Relaxed structures: Nb2C

Shear strain was applied to Nb2C between [11-20] and [1-100]. The strain is the decrease of the right angle between them, in hundredths of a radian. Only the atoms relaxed in the strained cells.

Nb2C (P-31m), relaxed in r2SCAN (VASP):
{"group": "P-31m", "cell": {"a": 5.43, "c": 4.945}, "sites": [["C", "1a", 0, 0, 0], ["C", "2d", "1/3", "2/3", 0.5], ["Nb", "6k", 0, 0.3377, 0.2491]]}

Nb2C (P-31m), +1.12% shear strain between [11-20] and [1-100], relaxed in r2SCAN (VASP):
{"group": "P-1", "cell": {"a": 4.946, "b": 5.404, "c": 5.43, "alpha": 119.52, "beta": 90.0, "gamma": 90.0}, "sites": [["C", "1a", 0, 0, 0], ["C", "2i", 0.5, 0.3333, 0.6665], ["Nb", "2i", 0.2484, 0.3383, 0.3383], ["Nb", "2i", 0.2491, 0, 0.6624], ["Nb", "2i", 0.2497, 0.6629, 0]]}

Nb2C (P-31m), +1.12% shear strain between [11-20] and [1-100], relaxed in PBEsol (VASP):
{"group": "P-1", "cell": {"a": 4.923, "b": 5.357, "c": 5.383, "alpha": 119.52, "beta": 90.0, "gamma": 90.0}, "sites": [["C", "1a", 0, 0, 0], ["C", "2i", 0.5, 0.3333, 0.6665], ["Nb", "2i", 0.2496, 0.3371, 0.3371], ["Nb", "2i", 0.2503, 0.9998, 0.6632], ["Nb", "2i", 0.2509, 0.6635, 0.9999]]}

Nb2C (P-31m), +2.25% shear strain between [11-20] and [1-100], relaxed in r2SCAN (VASP):
{"group": "P-1", "cell": {"a": 4.946, "b": 5.377, "c": 5.431, "alpha": 119.03, "beta": 90.0, "gamma": 90.0}, "sites": [["C", "1a", 0, 0, 0], ["C", "2i", 0.5, 0.3333, 0.6663], ["Nb", "2i", 0.2477, 0.3389, 0.3389], ["Nb", "2i", 0.249, 0, 0.6625], ["Nb", "2i", 0.2504, 0.6634, 0]]}

Nb2C (P-31m), +2.25% shear strain between [11-20] and [1-100], relaxed in PBEsol (VASP):
{"group": "P-1", "cell": {"a": 4.923, "b": 5.331, "c": 5.384, "alpha": 119.03, "beta": 90.0, "gamma": 90.0}, "sites": [["C", "1a", 0, 0, 0], ["C", "2i", 0.5, 0.3333, 0.6663], ["Nb", "2i", 0.2489, 0.3374, 0.3375], ["Nb", "2i", 0.2502, 0.9997, 0.6632], ["Nb", "2i", 0.2516, 0.6638, 0.9998]]}

Nb2C (P-31m), +3.38% shear strain between [11-20] and [1-100], relaxed in r2SCAN (VASP):
{"group": "P-1", "cell": {"a": 4.946, "b": 5.351, "c": 5.431, "alpha": 118.54, "beta": 90.0, "gamma": 90.0}, "sites": [["C", "1a", 0, 0, 0], ["C", "2i", 0.5, 0.3332, 0.6662], ["Nb", "2i", 0.2469, 0.3396, 0.3396], ["Nb", "2i", 0.2488, 0, 0.6627], ["Nb", "2i", 0.2511, 0.6639, 0]]}

Nb2C (P-31m), +3.38% shear strain between [11-20] and [1-100], relaxed in PBEsol (VASP):
{"group": "P-1", "cell": {"a": 4.923, "b": 5.305, "c": 5.384, "alpha": 118.54, "beta": 90.0, "gamma": 90.0}, "sites": [["C", "1a", 0, 0, 0], ["C", "2i", 0.5, 0.3332, 0.6662], ["Nb", "2i", 0.2482, 0.3378, 0.338], ["Nb", "2i", 0.2501, 0.9995, 0.6632], ["Nb", "2i", 0.2523, 0.6641, 0.9998]]}
